Relaxed structures: Pm-3m KMgH3(110) on Fm-3m KH(110)

1 cell of KMgH3(110) on 1 of KH(110), with [001] along [1-10]; the film is strained by +0.1% and +0.1% in the plane and +0.1% along its normal. The learned potential PET-MAD placed the film on the substrate, for up to three pairs of terminations. DFT then relaxed up to 6 Å on each side of the interface, with the rest of the substrate held and the rest of the film rigid, and the same atoms of each slab alone.

The interface (31 H, 17 K and 7 Mg atoms), relaxed in r2SCAN+rVV10:
55
Lattice="3.9764 0 0 0 5.6235 0 0 0 51.84" pbc="T T F"
K 1.989 2.812 6.597
H 1.992 0.001 6.73
H 3.97 2.812 8.47
K 0.01 0.006 8.559
K 1.974 2.811 10.533
H 1.988 0 10.591
K 0 0 12.523
H 0 2.812 12.523
H 1.988 0 14.511
K 1.988 2.812 14.511
K 0 0 16.5
H 0 2.812 16.5
H 1.988 0 18.488
K 1.988 2.812 18.488
K 3.972 5.607 20.406
H 3.972 2.792 20.485
H 1.978 5.576 22.354
K 1.981 2.772 22.489
K 3.962 5.567 24.191
H 3.968 2.652 24.414
H 1.97 5.009 25.901
K 3.956 3.376 26.923
H 3.956 0.616 27.328
Mg 1.968 0.438 27.368
H 1.968 2.009 28.489
H 1.967 4.752 28.716
Mg 1.967 3.314 29.989
H 3.955 3.3 30.013
K 3.955 0.51 30.053
H 1.967 1.883 31.39
H 1.967 4.701 31.438
Mg 1.967 0.49 32.824
H 3.955 0.49 32.824
K 3.955 3.302 32.824
H 1.967 1.896 34.23
H 1.967 4.708 34.23
K 3.955 0.49 35.636
Mg 1.967 3.302 35.636
H 3.955 3.302 35.636
H 1.967 1.896 37.042
H 1.967 4.708 37.042
Mg 1.967 0.49 38.449
H 3.955 0.49 38.449
K 3.955 3.302 38.449
H 1.967 1.896 39.855
H 1.967 4.708 39.855
K 3.953 0.515 41.232
Mg 1.966 3.31 41.276
H 3.953 3.297 41.253
H 1.964 4.76 42.533
H 1.963 1.985 42.769
Mg 1.966 0.385 43.947
H 3.951 0.668 43.963
K 3.953 3.393 44.295
H 1.964 4.806 45.305

The strained slab of Pm-3m KMgH3(110) alone (21 H, 7 K and 7 Mg atoms), relaxed in r2SCAN+rVV10:
35
Lattice="3.9764 0 0 0 5.6235 0 0 0 33.6" pbc="T T F"
H 1.961 4.771 7.141
K 3.95 3.384 8.134
H 3.95 0.644 8.447
Mg 1.962 0.366 8.49
H 1.962 1.983 9.628
H 1.961 4.754 9.907
K 3.947 0.501 11.204
Mg 1.962 3.296 11.157
H 3.95 3.286 11.164
H 1.962 1.868 12.546
H 1.962 4.68 12.601
Mg 1.963 0.471 13.978
H 3.951 0.471 13.978
K 3.951 3.283 13.978
H 1.963 1.877 15.384
H 1.963 4.689 15.384
K 3.951 0.471 16.791
Mg 1.963 3.283 16.791
H 3.951 3.283 16.791
H 1.963 1.877 18.197
H 1.963 4.689 18.197
Mg 1.963 0.471 19.603
H 3.951 0.471 19.603
K 3.951 3.283 19.603
H 1.963 1.877 21.01
H 1.963 4.689 21.01
K 3.949 0.496 22.387
Mg 1.962 3.291 22.431
H 3.949 3.279 22.408
H 1.96 4.742 23.688
H 1.959 1.966 23.924
Mg 1.962 0.367 25.102
H 3.947 0.65 25.117
K 3.949 3.375 25.45
H 1.96 4.787 26.459
